Relaxed structures: Ia-3 In2O3(100) on Pnma SrY2O4(001)

1 cell of In2O3(100) on 3 of SrY2O4(001), with [010] along [100]; the film is strained by +0.6% and −1.2% in the plane and +0.3% along its normal. The learned potential PET-MAD placed the film on the substrate, for up to three pairs of terminations. DFT then relaxed up to 6 Å on each side of the interface, with the rest of the substrate held and the rest of the film rigid, and the same atoms of each slab alone.

The interface (64 In, 192 O, 24 Sr and 48 Y atoms), relaxed in r2SCAN+rVV10:
328
Lattice="0 10.0304 0 -10.2114 0 0 0 0 60.48" pbc="T T F"
O -9.359 9.714 7.569
O -5.955 9.714 7.569
O -2.551 9.714 7.569
O -7.659 2.806 8.156
O -4.255 2.806 8.156
O -0.851 2.806 8.156
Sr -9.362 7.52 8.323
Sr -5.958 7.52 8.323
Sr -2.554 7.52 8.323
Y -7.658 0.623 8.497
Y -4.254 0.623 8.497
Y -0.85 0.623 8.497
Y -9.36 3.994 8.708
Y -5.956 3.994 8.708
Y -2.553 3.994 8.708
O -7.663 5.667 8.804
O -4.259 5.667 8.804
O -0.855 5.667 8.804
O -7.659 8.536 9.826
O -4.256 8.536 9.826
O -0.852 8.536 9.826
O -9.361 1.187 10.191
O -5.958 1.187 10.191
O -2.554 1.187 10.191
O -9.361 4.256 10.854
O -5.958 4.256 10.854
O -2.554 4.256 10.854
Y -7.66 5.8 11.251
Y -4.256 5.8 11.251
Y -0.852 5.8 11.251
Y -9.36 9.237 11.261
Y -5.956 9.237 11.261
Y -2.552 9.237 11.261
Sr -7.659 2.4 11.644
Sr -4.255 2.4 11.644
Sr -0.851 2.4 11.644
O -9.362 7.079 12.054
O -5.958 7.079 12.054
O -2.554 7.079 12.054
O -7.659 9.882 12.495
O -4.255 9.882 12.495
O -0.851 9.882 12.495
O -7.659 4.866 13.293
O -4.255 4.866 13.293
O -0.851 4.866 13.293
O -9.361 2.122 13.779
O -5.957 2.122 13.779
O -2.553 2.122 13.779
Sr -7.659 7.5 14.083
Sr -4.255 7.5 14.083
Sr -0.851 7.5 14.083
Y -7.659 0.778 14.537
Y -4.255 0.778 14.537
Y -0.851 0.778 14.537
Y -9.361 4.243 14.552
Y -5.957 4.243 14.552
Y -2.553 4.243 14.552
O -9.361 9.28 14.944
O -5.957 9.28 14.944
O -2.553 9.28 14.944
O -9.361 6.284 15.634
O -5.957 6.284 15.634
O -2.553 6.284 15.634
O -7.659 3.746 16.099
O -4.255 3.746 16.099
O -0.851 3.746 16.099
O -7.659 0.751 16.789
O -4.255 0.751 16.789
O -0.851 0.751 16.789
Y -7.659 5.788 17.181
Y -4.255 5.788 17.181
Y -0.851 5.788 17.181
Y -9.361 9.252 17.196
Y -5.957 9.252 17.196
Y -2.553 9.252 17.196
Sr -9.361 2.53 17.65
Sr -5.957 2.53 17.65
Sr -2.553 2.53 17.65
O -7.659 7.908 17.954
O -4.255 7.908 17.954
O -0.851 7.908 17.954
O -9.361 5.164 18.44
O -5.957 5.164 18.44
O -2.553 5.164 18.44
O -9.361 0.149 19.238
O -5.957 0.149 19.238
O -2.553 0.149 19.238
O -7.659 2.893 19.723
O -4.255 2.893 19.723
O -0.851 2.893 19.723
Sr -9.361 7.545 20.028
Sr -5.957 7.545 20.028
Sr -2.553 7.545 20.028
Y -7.659 0.772 20.496
Y -4.255 0.772 20.496
Y -0.851 0.772 20.496
Y -9.361 4.237 20.482
Y -5.957 4.237 20.482
Y -2.553 4.237 20.482
O -7.659 5.766 20.888
O -4.255 5.766 20.888
O -0.851 5.766 20.888
O -7.659 8.762 21.578
O -4.255 8.762 21.578
O -0.851 8.762 21.578
O -9.361 1.269 22.043
O -5.957 1.269 22.043
O -2.553 1.269 22.043
O -9.361 4.264 22.733
O -5.957 4.264 22.733
O -2.553 4.264 22.733
Y -7.659 5.794 23.14
Y -4.255 5.794 23.14
Y -0.851 5.794 23.14
Y -9.361 9.258 23.126
Y -5.957 9.258 23.126
Y -2.553 9.258 23.126
Sr -7.659 2.485 23.594
Sr -4.255 2.485 23.594
Sr -0.851 2.485 23.594
O -9.361 7.137 23.898
O -5.957 7.137 23.898
O -2.553 7.137 23.898
O -7.659 9.882 24.384
O -4.255 9.882 24.384
O -0.851 9.882 24.384
O -7.638 4.838 25.177
O -4.272 4.832 25.159
O -0.824 4.873 25.171
O -5.943 2.063 25.635
O -2.562 2.099 25.635
O -9.356 2.117 25.653
Sr -4.264 7.482 25.907
Sr -0.836 7.488 25.909
Sr -7.625 7.438 26.022
Y -7.67 0.799 26.417
Y -4.242 0.788 26.436
Y -0.853 0.804 26.436
Y -9.326 4.229 26.443
Y -2.545 4.231 26.367
Y -5.964 4.144 26.5
O -9.375 9.302 26.698
O -2.559 9.226 26.81
O -5.934 9.291 26.853
O -5.915 6.185 27.464
O -9.369 6.315 27.516
O -2.535 6.313 27.47
O -0.873 3.605 27.905
O -4.178 3.73 27.924
O -7.684 3.734 27.961
O -0.965 0.649 28.711
O -7.736 0.67 28.734
O -4.129 0.635 28.774
Y -4.239 5.78 28.889
Y -9.326 8.988 28.866
Y -0.776 5.638 29.008
Y -2.532 9.068 28.972
Y -5.981 9.348 28.993
Y -7.63 5.709 29.187
O -7.546 7.886 29.384
Sr -2.677 2.516 29.451
Sr -9.345 2.453 29.568
O -0.846 7.755 29.748
O -4.332 7.93 29.744
O -9.365 4.818 30.102
O -2.572 4.913 30.095
O -5.753 5.538 30.499
O -9.538 9.635 30.911
Sr -5.815 3.08 31.183
In -5.18 7.34 31.638
In -10.153 7.779 31.759
In -2.664 4.992 32.107
In -8.079 0.115 32.199
O -3.678 3.043 32.161
O -6.693 8.459 32.545
O -1.549 6.795 32.644
O -3.954 8.879 32.661
O -9.368 1.769 32.764
O -8.996 6.373 32.769
O -6.508 1.269 32.867
O -6.871 4.113 32.9
O -4.205 6.09 33.086
O -1.407 3.99 33.377
O -9.351 8.993 33.477
In -5.361 9.824 33.945
In -7.958 2.756 34.027
In -2.88 2.702 34.1
In -0.213 5.531 34.098
In -7.918 7.588 34.141
In -2.867 7.698 34.057
In -0.168 0.578 34.239
In -5.48 4.826 34.203
O -4.274 1.341 35.007
O -1.445 9.076 35.032
O -9.34 4.021 35.114
O -6.465 6.395 35.134
O -1.507 1.741 35.44
O -3.86 4.09 35.41
O -1.863 6.323 35.431
O -6.905 9.138 35.381
O -8.855 1.335 35.503
O -4.173 8.638 35.506
O -6.621 3.599 35.617
O -9.272 6.718 35.608
In -2.861 0.15 36.282
In -7.936 5.178 36.338
In -10.132 2.713 36.642
In -5.707 7.729 36.648
In -0.627 7.709 36.621
In -5.051 2.66 36.65
In -7.91 0.163 36.971
In -2.825 5.202 36.964
O -3.814 1.261 37.836
O -6.591 1.732 37.752
O -1.486 3.627 37.753
O -8.919 4.098 37.836
O -6.947 6.276 37.836
O -4.168 6.747 37.752
O -9.274 8.642 37.752
O -1.841 9.114 37.836
O -9.366 1.359 38.208
O -4.26 4 38.208
O -1.394 6.374 38.208
O -6.5 9.015 38.208
In -5.38 0.513 39.18
In -7.933 2.679 39.18
In -2.827 2.679 39.18
In -0.274 4.846 39.18
In -5.38 5.528 39.18
In -7.933 7.695 39.18
In -2.827 7.694 39.18
In -0.274 9.861 39.18
O -1.394 1.359 40.152
O -6.5 4 40.152
O -9.366 6.374 40.152
O -4.26 9.015 40.152
O -6.946 1.261 40.524
O -1.841 4.098 40.524
O -3.814 6.276 40.524
O -8.919 9.113 40.524
O -4.168 1.732 40.608
O -9.274 3.626 40.608
O -6.592 6.748 40.608
O -1.486 8.642 40.608
In -2.827 0.172 41.385
In -7.933 5.187 41.385
In -5.718 2.679 41.726
In -0.612 2.679 41.726
In -10.148 7.695 41.726
In -5.042 7.695 41.726
In -7.933 0.172 42.067
In -2.827 5.187 42.067
O -9.274 1.732 42.845
O -4.168 3.626 42.845
O -1.486 6.747 42.845
O -6.591 8.642 42.845
O -1.841 1.261 42.928
O -6.946 4.098 42.929
O -8.919 6.276 42.928
O -3.813 9.113 42.929
O -6.5 1.359 43.3
O -1.394 4 43.3
O -4.26 6.374 43.3
O -9.366 9.015 43.3
In -0.274 0.513 44.272
In -7.933 2.679 44.272
In -2.827 2.679 44.272
In -5.38 4.846 44.273
In -0.274 5.528 44.273
In -7.933 7.694 44.272
In -2.827 7.695 44.273
In -5.38 9.861 44.273
O -4.26 1.359 45.245
O -9.366 4 45.245
O -6.5 6.374 45.245
O -1.394 9.015 45.245
O -8.919 1.26 45.616
O -3.813 4.098 45.616
O -1.841 6.276 45.616
O -6.946 9.113 45.616
O -1.486 1.732 45.7
O -6.592 3.626 45.7
O -9.274 6.748 45.7
O -4.168 8.642 45.7
In -2.847 0.188 46.472
In -7.924 5.155 46.477
In -10.149 2.675 46.808
In -5.028 2.705 46.839
In -5.685 7.647 46.781
In -0.638 7.705 46.786
In -7.898 0.166 47.134
In -2.9 5.279 47.147
O -1.494 3.721 47.802
O -6.554 1.674 47.928
O -1.88 9.091 47.945
O -6.872 6.177 48.006
O -4.143 6.852 47.957
O -9.242 8.637 48.018
O -3.796 1.324 48.075
O -8.894 4.037 48.118
O -1.421 6.454 48.318
O -9.308 1.308 48.38
O -4.281 4.043 48.414
O -6.497 8.935 48.375
In -0.335 4.96 49.21
In -0.377 9.851 49.197
In -5.268 0.31 49.286
In -2.755 2.849 49.345
In -7.898 7.562 49.253
In -7.91 2.554 49.387
In -5.23 5.713 49.494
In -2.723 7.674 49.609
O -1.316 1.454 50.065
O -9.372 6.359 50.187
O -6.455 4.053 50.329
O -3.942 9.29 50.45
O -6.737 1.178 50.631
O -1.537 4.128 50.647
O -3.609 6.126 50.64
O -1.185 8.699 50.723
O -6.703 6.786 50.829
O -3.654 2.119 51.217
In -8 5.245 51.209
O -8.894 3.369 51.284
In -5.525 2.605 51.404
In -2.428 0.219 51.529
In -0.62 2.662 51.737
O -1.355 1.251 52.948

The strained slab of Ia-3 In2O3(100) alone (64 In and 96 O atoms), relaxed in r2SCAN+rVV10:
160
Lattice="0 10.0304 0 -10.2114 0 0 0 0 35.84" pbc="T T F"
O -9.389 9.149 6.709
In -10.129 7.738 7.915
In -8.288 0.121 8.126
In -5.193 7.766 8.212
In -2.751 5.14 8.416
O -1.843 7.016 8.38
O -7.056 8.272 8.443
O -4.039 3.589 8.815
O -9.532 1.672 8.923
O -7.133 4.27 9.018
O -9.209 6.269 8.988
O -4.007 9.19 9.025
O -6.786 1.091 9.2
O -4.285 6.327 9.314
O -1.392 4.048 9.47
O -9.404 8.936 9.585
In -8.006 2.72 10.018
In -5.509 4.66 10.144
In -7.969 7.515 10.287
In -2.836 7.814 10.264
In -5.468 0.028 10.36
In -0.146 0.536 10.448
In -2.841 2.82 10.383
In -0.187 5.423 10.424
O -6.446 6.334 11.238
O -4.235 1.438 11.266
O -9.318 3.929 11.326
O -1.426 9.073 11.255
O -1.844 6.351 11.537
O -1.497 1.749 11.633
O -3.859 4.191 11.645
O -6.941 9.051 11.571
O -8.856 1.287 11.701
O -6.592 3.525 11.709
O -4.179 8.702 11.731
O -9.24 6.663 11.839
In -2.835 0.184 12.505
In -7.837 5.098 12.489
In -5.71 7.669 12.8
In -0.586 7.703 12.828
In -10.097 2.676 12.852
In -5.048 2.728 12.859
In -7.889 0.159 13.165
In -2.812 5.222 13.159
O -6.568 1.734 13.945
O -1.463 3.629 13.945
O -4.145 6.75 13.945
O -9.251 8.644 13.945
O -3.791 1.263 14.029
O -8.896 4.1 14.029
O -6.923 6.278 14.029
O -1.818 9.116 14.029
O -9.342 1.361 14.401
O -4.237 4.002 14.4
O -1.371 6.376 14.4
O -6.477 9.017 14.4
In -5.357 0.515 15.373
In -7.91 2.682 15.373
In -2.804 2.682 15.373
In -0.251 4.848 15.373
In -5.357 5.53 15.373
In -7.91 7.697 15.373
In -2.804 7.697 15.373
In -0.251 9.863 15.373
O -1.371 1.361 16.345
O -6.477 4.002 16.345
O -9.342 6.376 16.345
O -4.237 9.018 16.345
O -6.923 1.263 16.717
O -1.818 4.1 16.717
O -3.791 6.278 16.717
O -8.896 9.116 16.717
O -4.145 1.734 16.8
O -9.251 3.629 16.8
O -6.569 6.75 16.8
O -1.463 8.644 16.8
In -2.804 0.174 17.578
In -7.91 5.189 17.578
In -5.694 2.682 17.919
In -0.589 2.682 17.919
In -10.125 7.697 17.919
In -5.019 7.697 17.919
In -7.91 0.174 18.26
In -2.804 5.189 18.26
O -9.251 1.734 19.038
O -4.145 3.629 19.038
O -1.463 6.75 19.038
O -6.568 8.644 19.038
O -1.818 1.263 19.121
O -6.923 4.1 19.122
O -8.896 6.278 19.121
O -3.79 9.116 19.121
O -6.477 1.361 19.493
O -1.371 4.002 19.493
O -4.237 6.376 19.493
O -9.342 9.018 19.493
In -0.251 0.515 20.465
In -7.91 2.681 20.465
In -2.804 2.682 20.465
In -5.357 4.848 20.465
In -0.251 5.53 20.465
In -7.91 7.697 20.465
In -2.804 7.697 20.465
In -5.357 9.863 20.465
O -4.237 1.361 21.438
O -9.342 4.002 21.438
O -6.477 6.376 21.438
O -1.371 9.018 21.438
O -8.896 1.263 21.809
O -3.79 4.1 21.809
O -1.818 6.278 21.809
O -6.923 9.116 21.809
O -1.463 1.735 21.893
O -6.569 3.629 21.893
O -9.251 6.75 21.893
O -4.145 8.644 21.893
In -2.824 0.191 22.665
In -7.901 5.158 22.67
In -10.126 2.677 23.001
In -5.005 2.707 23.032
In -5.662 7.649 22.974
In -0.615 7.707 22.979
In -7.875 0.169 23.326
In -2.877 5.282 23.34
O -1.471 3.723 23.995
O -6.531 1.676 24.121
O -4.12 6.854 24.149
O -1.857 9.093 24.138
O -6.848 6.179 24.199
O -9.219 8.639 24.21
O -3.773 1.327 24.267
O -8.871 4.039 24.311
O -1.398 6.456 24.51
O -9.285 1.31 24.573
O -4.258 4.045 24.607
O -6.474 8.938 24.568
In -0.312 4.962 25.403
In -7.875 7.564 25.446
In -0.354 9.853 25.389
In -5.245 0.312 25.479
In -2.732 2.851 25.538
In -7.887 2.556 25.579
In -5.207 5.715 25.687
In -2.7 7.677 25.802
O -1.293 1.457 26.258
O -9.348 6.361 26.38
O -6.432 4.055 26.522
O -3.918 9.292 26.643
O -6.714 1.18 26.823
O -1.514 4.13 26.84
O -3.586 6.129 26.832
O -1.162 8.701 26.916
O -6.68 6.788 27.021
O -3.631 2.121 27.409
In -7.977 5.248 27.401
O -8.871 3.371 27.477
In -5.502 2.607 27.597
In -2.405 0.221 27.722
In -0.597 2.664 27.93
O -1.332 1.253 29.141

The interface (64 In, 192 O, 24 Sr and 48 Y atoms), relaxed in r2SCAN+rVV10:
328
Lattice="0 10.0304 0 -10.2114 0 0 0 0 60.48" pbc="T T F"
O -9.359 9.714 7.346
O -5.955 9.714 7.346
O -2.551 9.714 7.346
O -7.659 2.806 7.933
O -4.255 2.806 7.933
O -0.851 2.806 7.933
Sr -9.362 7.52 8.1
Sr -5.958 7.52 8.1
Sr -2.554 7.52 8.1
Y -7.658 0.623 8.274
Y -4.254 0.623 8.274
Y -0.85 0.623 8.274
Y -9.36 3.994 8.485
Y -5.956 3.994 8.485
Y -2.553 3.994 8.485
O -7.663 5.667 8.581
O -4.259 5.667 8.581
O -0.855 5.667 8.581
O -7.659 8.536 9.603
O -4.256 8.536 9.603
O -0.852 8.536 9.603
O -9.361 1.187 9.968
O -5.958 1.187 9.968
O -2.554 1.187 9.968
O -9.361 4.256 10.631
O -5.958 4.256 10.631
O -2.554 4.256 10.631
Y -7.66 5.8 11.028
Y -4.256 5.8 11.028
Y -0.852 5.8 11.028
Y -9.36 9.237 11.038
Y -5.956 9.237 11.038
Y -2.552 9.237 11.038
Sr -7.659 2.4 11.42
Sr -4.255 2.4 11.42
Sr -0.851 2.4 11.42
O -9.362 7.079 11.831
O -5.958 7.079 11.831
O -2.554 7.079 11.831
O -7.659 9.882 12.272
O -4.255 9.882 12.272
O -0.851 9.882 12.272
O -7.659 4.866 13.07
O -4.255 4.866 13.07
O -0.851 4.866 13.07
O -9.361 2.122 13.556
O -5.957 2.122 13.556
O -2.553 2.122 13.556
Sr -7.659 7.5 13.86
Sr -4.255 7.5 13.86
Sr -0.851 7.5 13.86
Y -7.659 0.778 14.314
Y -4.255 0.778 14.314
Y -0.851 0.778 14.314
Y -9.361 4.243 14.329
Y -5.957 4.243 14.329
Y -2.553 4.243 14.329
O -9.361 9.28 14.721
O -5.957 9.28 14.721
O -2.553 9.28 14.721
O -9.361 6.284 15.411
O -5.957 6.284 15.411
O -2.553 6.284 15.411
O -7.659 3.746 15.876
O -4.255 3.746 15.876
O -0.851 3.746 15.876
O -7.659 0.751 16.566
O -4.255 0.751 16.566
O -0.851 0.751 16.566
Y -7.659 5.788 16.958
Y -4.255 5.788 16.958
Y -0.851 5.788 16.958
Y -9.361 9.252 16.972
Y -5.957 9.252 16.972
Y -2.553 9.252 16.972
Sr -9.361 2.53 17.426
Sr -5.957 2.53 17.426
Sr -2.553 2.53 17.426
O -7.659 7.908 17.731
O -4.255 7.908 17.731
O -0.851 7.908 17.731
O -9.361 5.164 18.216
O -5.957 5.164 18.216
O -2.553 5.164 18.216
O -9.361 0.149 19.014
O -5.957 0.149 19.014
O -2.553 0.149 19.014
O -7.659 2.893 19.5
O -4.255 2.893 19.5
O -0.851 2.893 19.5
Sr -9.361 7.545 19.804
Sr -5.957 7.545 19.804
Sr -2.553 7.545 19.804
Y -7.659 0.772 20.273
Y -4.255 0.772 20.273
Y -0.851 0.772 20.273
Y -9.361 4.237 20.258
Y -5.957 4.237 20.258
Y -2.553 4.237 20.258
O -7.659 5.766 20.665
O -4.255 5.766 20.665
O -0.851 5.766 20.665
O -7.659 8.762 21.355
O -4.255 8.762 21.355
O -0.851 8.762 21.355
O -9.361 1.269 21.82
O -5.957 1.269 21.82
O -2.553 1.269 21.82
O -9.361 4.264 22.51
O -5.957 4.264 22.51
O -2.553 4.264 22.51
Y -7.659 5.794 22.917
Y -4.255 5.794 22.917
Y -0.851 5.794 22.917
Y -9.361 9.258 22.902
Y -5.957 9.258 22.902
Y -2.553 9.258 22.902
Sr -7.659 2.485 23.371
Sr -4.255 2.485 23.371
Sr -0.851 2.485 23.371
O -9.361 7.137 23.675
O -5.957 7.137 23.675
O -2.553 7.137 23.675
O -7.659 9.882 24.161
O -4.255 9.882 24.161
O -0.851 9.882 24.161
O -4.244 4.865 24.929
O -0.824 4.857 24.945
O -7.692 4.858 24.952
O -9.368 2.096 25.431
O -2.556 2.101 25.432
O -5.933 2.086 25.513
Sr -4.251 7.462 25.745
Sr -0.829 7.452 25.729
Sr -7.673 7.43 25.862
Y -5.969 4.269 26.14
Y -7.68 0.747 26.172
Y -4.226 0.741 26.192
Y -0.846 0.781 26.218
Y -2.531 4.255 26.181
Y -9.372 4.199 26.284
O -5.899 9.226 26.611
O -2.545 9.218 26.575
O -9.405 9.267 26.556
O -9.417 6.234 27.329
O -5.917 6.193 27.282
O -2.524 6.282 27.339
O -7.649 3.71 27.669
O -4.162 3.704 27.686
O -0.93 3.697 27.758
O -7.626 0.625 28.387
O -0.982 0.705 28.508
O -4.161 0.67 28.582
Y -2.532 9.044 28.733
Sr -5.975 2.439 28.837
Y -4.28 5.743 28.817
Y -5.954 9.074 28.795
Y -9.306 9.159 28.784
Y -0.795 5.734 28.94
Y -7.673 5.643 28.99
O -7.644 7.825 29.145
Sr -2.545 2.586 29.186
O -4.24 7.865 29.337
Sr -9.302 2.456 29.648
O -0.8 7.908 29.703
O -9.381 4.824 29.938
O -5.866 4.705 30.01
O -2.608 5.048 30.173
O -9.392 0.038 30.789
O -7.161 2.143 30.808
In -6.175 3.644 31.843
In -0.05 8.408 31.77
In -2.978 5.751 32.087
In -8.079 0.869 32.249
O -4.293 4.039 32.72
O -1.766 7.593 32.677
O -9.171 6.997 32.83
O -9.566 2.36 32.899
O -6.661 9.421 32.902
O -7.188 4.933 33.061
O -4.303 6.86 33.289
O -1.681 4.752 33.383
O -6.734 2.162 33.487
O -9.497 9.634 33.462
In -8.012 8.258 34.138
In -8.241 3.47 34.222
In -0.385 6.203 34.16
In -5.607 5.547 34.274
In -3.024 8.171 34.299
In -5.746 0.58 34.383
In -0.292 1.158 34.363
In -3.025 3.503 34.352
O -4.389 2.019 35.218
O -1.646 9.69 35.165
O -9.606 4.707 35.282
O -6.648 7.069 35.269
O -4.374 9.303 35.511
O -1.659 2.389 35.554
O -4.054 4.806 35.648
O -1.963 6.913 35.62
O -9.079 1.989 35.693
O -9.425 7.419 35.666
O -7.17 9.751 35.684
O -6.81 4.329 35.755
In -3.014 0.826 36.433
In -8.131 5.877 36.472
In -5.265 3.366 36.813
In -0.12 3.369 36.812
In -5.914 8.365 36.809
In -0.761 8.352 36.776
In -8.123 0.844 37.181
In -3.004 5.864 37.169
O -6.779 2.402 37.924
O -1.673 4.296 37.925
O -4.356 7.417 37.924
O -9.461 9.311 37.924
O -4.001 1.93 38.008
O -9.106 4.768 38.008
O -7.134 6.945 38.008
O -2.028 9.783 38.008
O -9.553 2.028 38.38
O -4.447 4.67 38.38
O -1.581 7.043 38.38
O -6.687 9.685 38.38
In -0.461 0.5 39.352
In -5.567 1.183 39.352
In -8.12 3.349 39.352
In -3.014 3.349 39.352
In -0.461 5.515 39.352
In -5.567 6.198 39.352
In -8.12 8.364 39.352
In -3.014 8.364 39.352
O -1.581 2.028 40.324
O -6.687 4.67 40.324
O -9.553 7.043 40.324
O -4.447 9.685 40.324
O -7.134 1.93 40.696
O -2.028 4.768 40.696
O -4.001 6.945 40.696
O -9.106 9.783 40.696
O -4.355 2.402 40.78
O -9.461 4.296 40.78
O -6.779 7.417 40.78
O -1.673 9.311 40.78
In -3.014 0.841 41.557
In -8.12 5.856 41.557
In -5.905 3.349 41.898
In -0.799 3.349 41.898
In -5.229 8.364 41.898
In -0.124 8.364 41.898
In -8.12 0.841 42.239
In -3.014 5.856 42.239
O -9.461 2.402 43.017
O -4.356 4.296 43.017
O -1.673 7.417 43.017
O -6.779 9.311 43.017
O -2.028 1.93 43.1
O -7.134 4.768 43.101
O -9.107 6.945 43.1
O -4.001 9.783 43.101
O -6.687 2.028 43.472
O -1.582 4.669 43.472
O -4.447 7.043 43.472
O -9.553 9.685 43.472
In -5.567 0.5 44.445
In -0.462 1.183 44.444
In -8.12 3.349 44.444
In -3.014 3.349 44.444
In -5.567 5.515 44.445
In -0.462 6.198 44.445
In -8.12 8.364 44.444
In -3.014 8.364 44.445
O -4.447 2.028 45.417
O -9.553 4.67 45.417
O -6.687 7.043 45.417
O -1.582 9.685 45.417
O -9.107 1.93 45.788
O -4.001 4.768 45.788
O -2.028 6.945 45.788
O -7.134 9.783 45.788
O -1.673 2.402 45.872
O -6.779 4.296 45.872
O -9.461 7.417 45.872
O -4.355 9.311 45.872
In -3.014 0.842 46.608
In -8.119 5.856 46.633
In -5.215 3.352 46.981
In -0.158 3.357 46.996
In -5.87 8.357 46.997
In -0.813 8.362 46.98
In -3.014 5.857 47.304
In -8.119 0.841 47.355
O -3.955 1.986 48.089
O -1.698 4.324 48.071
O -4.327 7.393 48.072
O -2.068 9.729 48.088
O -9.159 4.806 48.212
O -7.078 6.907 48.211
O -6.745 2.38 48.266
O -9.491 9.332 48.267
O -4.443 4.651 48.521
O -1.581 7.065 48.521
O -9.49 2.018 48.607
O -6.746 9.698 48.608
In -0.674 0.518 49.452
In -5.35 1.168 49.456
In -8.136 3.441 49.47
In -0.565 5.56 49.527
In -5.458 6.157 49.527
In -8.097 8.272 49.47
In -3.086 3.419 49.624
In -2.937 8.298 49.622
O -1.57 2.125 50.302
O -4.459 9.587 50.299
O -6.742 4.715 50.391
O -9.491 6.999 50.397
O -4.354 2.292 50.901
O -1.93 4.807 50.876
O -4.086 6.904 50.872
O -1.668 9.426 50.898
O -9.3 4.108 51.249
O -6.926 7.602 51.247
In -8.113 5.856 51.396
In -3.008 0.844 51.914
In -0.953 3.319 51.943
In -5.062 8.393 51.944
O -1.79 2.015 53.154
O -4.218 9.693 53.152

The strained slab of Ia-3 In2O3(100) alone (64 In and 96 O atoms), relaxed in r2SCAN+rVV10:
160
Lattice="0 10.0304 0 -10.2114 0 0 0 0 35.84" pbc="T T F"
O -6.871 1.999 6.673
O -9.343 9.681 6.673
In -8.107 0.825 7.87
In -6.04 3.303 7.887
In -10.174 8.377 7.886
In -3.002 5.84 8.371
O -4.184 4.09 8.57
O -1.819 7.589 8.57
O -9.432 2.264 8.916
O -7.032 4.793 8.944
O -9.182 6.887 8.945
O -6.783 9.416 8.916
O -1.654 4.728 9.442
O -4.349 6.951 9.441
O -6.624 2.139 9.552
O -9.591 9.541 9.551
In -8.176 3.402 10.194
In -8.04 8.279 10.194
In -3.023 3.437 10.347
In -5.659 5.537 10.292
In -0.345 6.143 10.291
In -2.981 8.243 10.347
In -5.771 0.496 10.362
In -0.233 1.153 10.361
O -4.36 1.995 11.209
O -1.644 9.685 11.209
O -9.538 4.635 11.297
O -6.678 7.045 11.297
O -1.624 2.372 11.554
O -4.043 4.78 11.622
O -1.962 6.899 11.622
O -4.38 9.308 11.554
O -9.049 1.967 11.727
O -7.167 9.713 11.727
O -6.79 4.307 11.756
O -9.426 7.374 11.757
In -3.003 0.825 12.457
In -8.108 5.84 12.51
In -5.251 3.337 12.817
In -0.097 3.338 12.833
In -5.908 8.343 12.833
In -0.755 8.343 12.817
In -8.109 0.825 13.207
In -3.003 5.84 13.18
O -6.767 2.385 13.946
O -1.662 4.28 13.947
O -4.344 7.401 13.946
O -9.45 9.295 13.946
O -3.99 1.914 14.03
O -9.095 4.751 14.03
O -7.122 6.929 14.03
O -2.017 9.767 14.03
O -9.541 2.012 14.402
O -4.436 4.653 14.402
O -1.57 7.027 14.402
O -6.676 9.668 14.402
In -0.45 0.484 15.374
In -5.556 1.166 15.374
In -8.109 3.333 15.374
In -3.003 3.332 15.374
In -0.45 5.499 15.374
In -5.556 6.181 15.374
In -8.109 8.348 15.374
In -3.003 8.348 15.374
O -1.57 2.012 16.346
O -6.676 4.653 16.346
O -9.541 7.027 16.346
O -4.436 9.668 16.346
O -7.122 1.914 16.718
O -2.017 4.751 16.718
O -3.99 6.929 16.718
O -9.095 9.767 16.718
O -4.344 2.385 16.802
O -9.45 4.28 16.802
O -6.767 7.401 16.802
O -1.662 9.295 16.802
In -3.003 0.825 17.579
In -8.109 5.84 17.579
In -5.894 3.333 17.92
In -0.788 3.333 17.92
In -5.218 8.348 17.92
In -0.112 8.348 17.92
In -8.109 0.825 18.261
In -3.003 5.84 18.261
O -9.45 2.385 19.039
O -4.344 4.28 19.039
O -1.662 7.401 19.039
O -6.767 9.295 19.039
O -2.017 1.914 19.122
O -7.122 4.751 19.123
O -9.095 6.929 19.122
O -3.989 9.767 19.123
O -6.676 2.012 19.494
O -1.57 4.653 19.494
O -4.436 7.027 19.494
O -9.541 9.668 19.494
In -5.556 0.484 20.467
In -0.45 1.166 20.466
In -8.109 3.332 20.466
In -3.003 3.333 20.466
In -5.556 5.499 20.467
In -0.45 6.181 20.467
In -8.109 8.348 20.466
In -3.003 8.348 20.467
O -4.436 2.012 21.439
O -9.541 4.653 21.439
O -6.676 7.027 21.439
O -1.57 9.668 21.439
O -9.095 1.914 21.81
O -3.989 4.751 21.81
O -2.017 6.929 21.81
O -7.122 9.767 21.81
O -1.662 2.386 21.894
O -6.767 4.279 21.894
O -9.45 7.401 21.894
O -4.344 9.295 21.894
In -3.003 0.826 22.63
In -8.108 5.84 22.655
In -5.203 3.335 23.003
In -0.146 3.341 23.018
In -5.859 8.341 23.019
In -0.802 8.346 23.002
In -3.003 5.841 23.326
In -8.108 0.825 23.377
O -3.944 1.969 24.111
O -1.686 4.308 24.093
O -4.315 7.376 24.094
O -2.057 9.713 24.11
O -9.148 4.79 24.234
O -7.066 6.891 24.233
O -6.734 2.364 24.288
O -9.48 9.316 24.288
O -4.432 4.634 24.543
O -1.569 7.048 24.543
O -9.479 2.002 24.629
O -6.735 9.682 24.63
In -0.663 0.502 25.474
In -5.338 1.152 25.478
In -8.124 3.425 25.492
In -0.553 5.544 25.549
In -5.447 6.14 25.549
In -8.086 8.256 25.492
In -3.075 3.403 25.646
In -2.926 8.282 25.644
O -1.559 2.109 26.324
O -4.447 9.571 26.321
O -6.73 4.699 26.413
O -9.48 6.982 26.419
O -4.343 2.276 26.923
O -1.919 4.79 26.898
O -4.075 6.888 26.894
O -1.657 9.409 26.92
O -9.289 4.092 27.271
O -6.914 7.586 27.268
In -8.102 5.84 27.418
In -2.997 0.828 27.936
In -0.942 3.302 27.965
In -5.051 8.376 27.966
O -1.779 1.998 29.176
O -4.207 9.676 29.174
